Relaxed surfaces of MnAlSi (P4/nmm)

Miller indices refer to the conventional cell with roughly a = 3.0 Å, c = 7.9 Å. A slab's termination, or an adsorbate's site, needn't be the most stable one. Unless it was free, the lattice is the bulk crystal's, which may come from another functional.

A (001) slab (4 Al, 4 Mn and 4 Si atoms), relaxed in r2SCAN:
12
Lattice="2.9956 0 0 0 2.9956 0 0 0 28.6084" pbc="T T F"
Al 2.247 2.247 7.144
Mn 0.749 0.749 8.543
Si 2.247 2.247 9.646
Si 0.749 0.749 10.997
Mn 2.247 2.247 12.104
Al 0.749 0.749 13.498
Al 2.247 2.247 15.11
Mn 0.749 0.749 16.505
Si 2.247 2.247 17.612
Si 0.749 0.749 18.962
Mn 2.247 2.247 20.065
Al 0.749 0.749 21.464
